Relaxed surfaces of Sc3Fe14Mn4In4Sn14 (Amm2)

Miller indices refer to the conventional cell with roughly a = 27.1 Å, b = 5.4 Å, c = 9.4 Å. A slab's termination, or an adsorbate's site, needn't be the most stable one. Unless it was free, the lattice is the bulk crystal's, which may come from another functional.

A (100) slab (28 Fe, 8 In, 8 Mn, 6 Sc and 28 Sn atoms, net moment 1.6 μB), relaxed in r2SCAN with the first 68 atoms held:
78
Lattice="5.3555 0 0 2.6777 4.6821 0 0 0 67.5606" pbc="T T F"
Sn 2.678 1.565 10.44
Sn 5.355 3.116 10.44
Sc 0 0 10.473
Fe 2.678 0 12.629
Fe 1.339 2.339 12.632
Fe 4.016 2.339 12.632
Sn 2.678 4.681 13.468
In 2.678 1.559 14.954
In 5.355 3.122 14.954
Sn 2.678 4.681 16.439
Fe 2.678 0 17.278
Fe 1.339 2.339 17.275
Fe 4.016 2.339 17.275
Sc 0 0 19.434
Sn 2.678 1.565 19.467
Sn 5.355 3.116 19.467
Fe 4.022 2.341 21.67
Fe 6.689 2.341 21.67
Mn 5.355 4.681 21.669
Sn 2.678 4.681 22.457
In 2.678 1.579 23.98
Sn 5.355 3.119 23.981
Sn 2.678 4.681 25.493
Mn 2.678 0 26.292
Fe 4.021 2.342 26.294
Fe 6.69 2.342 26.294
Sc 5.355 0.003 28.5
Sn 2.678 1.571 28.5
Sn 5.355 3.113 28.5
Mn 2.678 0 30.707
Fe 4.021 2.342 30.705
Fe 6.69 2.342 30.705
Sn 2.678 4.681 31.506
In 2.678 1.579 33.019
Sn 5.355 3.119 33.018
Sn 2.678 4.681 34.542
Fe 4.022 2.341 35.329
Fe 6.689 2.341 35.329
Mn 5.355 4.681 35.33
Sn 2.678 1.565 37.532
Sn 5.355 3.116 37.532
Sc 0 0 37.565
Fe 2.678 0 39.721
Fe 1.339 2.339 39.724
Fe 4.016 2.339 39.724
Sn 2.678 4.681 40.56
In 2.678 1.559 42.046
In 5.355 3.122 42.046
Sn 2.678 4.681 43.531
Fe 2.678 0 44.37
Fe 1.339 2.339 44.367
Fe 4.016 2.339 44.367
Sc 0 0 46.526
Sn 2.678 1.565 46.559
Sn 5.355 3.116 46.559
Fe 4.022 2.341 48.762
Fe 6.689 2.341 48.762
Mn 5.355 4.681 48.761
Sn 2.678 4.681 49.549
In 2.678 1.579 51.072
Sn 5.355 3.119 51.073
Sn 2.678 4.681 52.585
Mn 2.678 0 53.384
Fe 4.021 2.342 53.386
Fe 6.69 2.342 53.386
Sc 5.355 0.003 55.591
Sn 2.678 1.571 55.591
Sn 5.355 3.113 55.591
Sn 2.678 4.68 7.416
Mn 5.355 4.681 8.124
Fe 1.338 2.34 8.237
Fe 4.017 2.34 8.237
Fe 4.024 2.348 57.818
Fe 6.687 2.348 57.818
Mn 5.355 4.68 57.832
Sn 5.355 0.001 58.593
In 2.678 1.558 60.25
Sn 5.355 3.09 60.26

A (100) slab with F added as an adsorbate (1 F, 28 Fe, 8 In, 8 Mn, 6 Sc and 28 Sn atoms, net moment 1.7 μB), relaxed in r2SCAN with the first 71 atoms held:
79
Lattice="5.3555 0 0 2.6777 4.6821 0 0 0 67.5606" pbc="T T F"
In 2.678 1.558 6.061
Sn 5.355 3.09 6.051
Sn 5.355 0.001 7.718
Fe 4.024 2.348 8.492
Fe 6.687 2.348 8.492
Mn 5.355 4.68 8.478
Sc 5.355 0.003 10.719
Sn 2.678 1.571 10.719
Sn 5.355 3.113 10.719
Mn 2.678 0 12.926
Fe 4.021 2.342 12.925
Fe 6.69 2.342 12.925
Sn 2.678 4.681 13.726
In 2.678 1.579 15.238
Sn 5.355 3.119 15.238
Sn 2.678 4.681 16.762
Fe 4.022 2.341 17.549
Fe 6.689 2.341 17.549
Mn 5.355 4.681 17.55
Sc 0 0 19.785
Sn 2.678 1.565 19.751
Sn 5.355 3.116 19.752
Fe 2.678 0 21.94
Fe 1.339 2.339 21.944
Fe 4.016 2.339 21.944
Sn 2.678 4.681 22.78
In 2.678 1.559 24.265
In 5.355 3.122 24.265
Sn 2.678 4.681 25.75
Fe 2.678 0 26.59
Fe 1.339 2.339 26.586
Fe 4.016 2.339 26.586
Sc 0 0 28.745
Sn 2.678 1.565 28.779
Sn 5.355 3.116 28.779
Fe 4.022 2.341 30.982
Fe 6.689 2.341 30.982
Mn 5.355 4.681 30.981
Sn 2.678 4.681 31.769
In 2.678 1.579 33.292
Sn 5.355 3.119 33.293
Sn 2.678 4.681 34.804
Mn 2.678 0 35.604
Fe 4.021 2.342 35.606
Fe 6.69 2.342 35.606
Sc 5.355 0.003 37.811
Sn 2.678 1.571 37.811
Sn 5.355 3.113 37.811
Mn 2.678 0 40.018
Fe 4.021 2.342 40.017
Fe 6.69 2.342 40.017
Sn 2.678 4.681 40.818
In 2.678 1.579 42.33
Sn 5.355 3.119 42.33
Sn 2.678 4.681 43.854
Fe 4.022 2.341 44.641
Fe 6.689 2.341 44.641
Mn 5.355 4.681 44.642
Sn 2.678 1.565 46.843
Sn 5.355 3.116 46.844
Sc 0 0 46.877
Fe 2.678 0 49.032
Fe 1.339 2.339 49.036
Fe 4.016 2.339 49.036
Sn 2.678 4.681 49.872
In 2.678 1.559 51.357
In 5.355 3.122 51.357
Sn 2.678 4.681 52.842
Fe 2.678 0 53.682
Fe 1.339 2.339 53.678
Fe 4.016 2.339 53.678
Sc 2.678 4.679 55.797
Sn 2.678 1.552 55.859
Sn 5.355 3.123 55.881
Mn 2.678 0.068 58.144
Fe 1.423 2.361 58.07
Fe 3.933 2.361 58.071
Sn 5.356 0.065 58.846
F 5.355 3.109 59.437

A (100) slab (28 Fe, 8 In, 8 Mn, 6 Sc and 28 Sn atoms, net moment 1.5 μB), relaxed in r2SCAN with the first 71 atoms held:
78
Lattice="5.3555 0 0 2.6777 4.6821 0 0 0 67.5606" pbc="T T F"
In 2.678 1.558 6.061
Sn 5.355 3.09 6.051
Sn 5.355 0.001 7.718
Fe 4.024 2.348 8.492
Fe 6.687 2.348 8.492
Mn 5.355 4.68 8.478
Sc 5.355 0.003 10.719
Sn 2.678 1.571 10.719
Sn 5.355 3.113 10.719
Mn 2.678 0 12.926
Fe 4.021 2.342 12.925
Fe 6.69 2.342 12.925
Sn 2.678 4.681 13.726
In 2.678 1.579 15.238
Sn 5.355 3.119 15.238
Sn 2.678 4.681 16.762
Fe 4.022 2.341 17.549
Fe 6.689 2.341 17.549
Mn 5.355 4.681 17.55
Sc 0 0 19.785
Sn 2.678 1.565 19.751
Sn 5.355 3.116 19.752
Fe 2.678 0 21.94
Fe 1.339 2.339 21.944
Fe 4.016 2.339 21.944
Sn 2.678 4.681 22.78
In 2.678 1.559 24.265
In 5.355 3.122 24.265
Sn 2.678 4.681 25.75
Fe 2.678 0 26.59
Fe 1.339 2.339 26.586
Fe 4.016 2.339 26.586
Sc 0 0 28.745
Sn 2.678 1.565 28.779
Sn 5.355 3.116 28.779
Fe 4.022 2.341 30.982
Fe 6.689 2.341 30.982
Mn 5.355 4.681 30.981
Sn 2.678 4.681 31.769
In 2.678 1.579 33.292
Sn 5.355 3.119 33.293
Sn 2.678 4.681 34.804
Mn 2.678 0 35.604
Fe 4.021 2.342 35.606
Fe 6.69 2.342 35.606
Sc 5.355 0.003 37.811
Sn 2.678 1.571 37.811
Sn 5.355 3.113 37.811
Mn 2.678 0 40.018
Fe 4.021 2.342 40.017
Fe 6.69 2.342 40.017
Sn 2.678 4.681 40.818
In 2.678 1.579 42.33
Sn 5.355 3.119 42.33
Sn 2.678 4.681 43.854
Fe 4.022 2.341 44.641
Fe 6.689 2.341 44.641
Mn 5.355 4.681 44.642
Sn 2.678 1.565 46.843
Sn 5.355 3.116 46.844
Sc 0 0 46.877
Fe 2.678 0 49.032
Fe 1.339 2.339 49.036
Fe 4.016 2.339 49.036
Sn 2.678 4.681 49.872
In 2.678 1.559 51.357
In 5.355 3.122 51.357
Sn 2.678 4.681 52.842
Fe 2.678 0 53.682
Fe 1.339 2.339 53.678
Fe 4.016 2.339 53.678
Sc 5.355 0.001 55.817
Sn 2.678 1.553 55.871
Sn 5.355 3.129 55.871
Fe 1.34 2.342 58.066
Fe 4.016 2.342 58.066
Mn 5.355 4.681 58.194
Sn 5.355 0.001 58.884
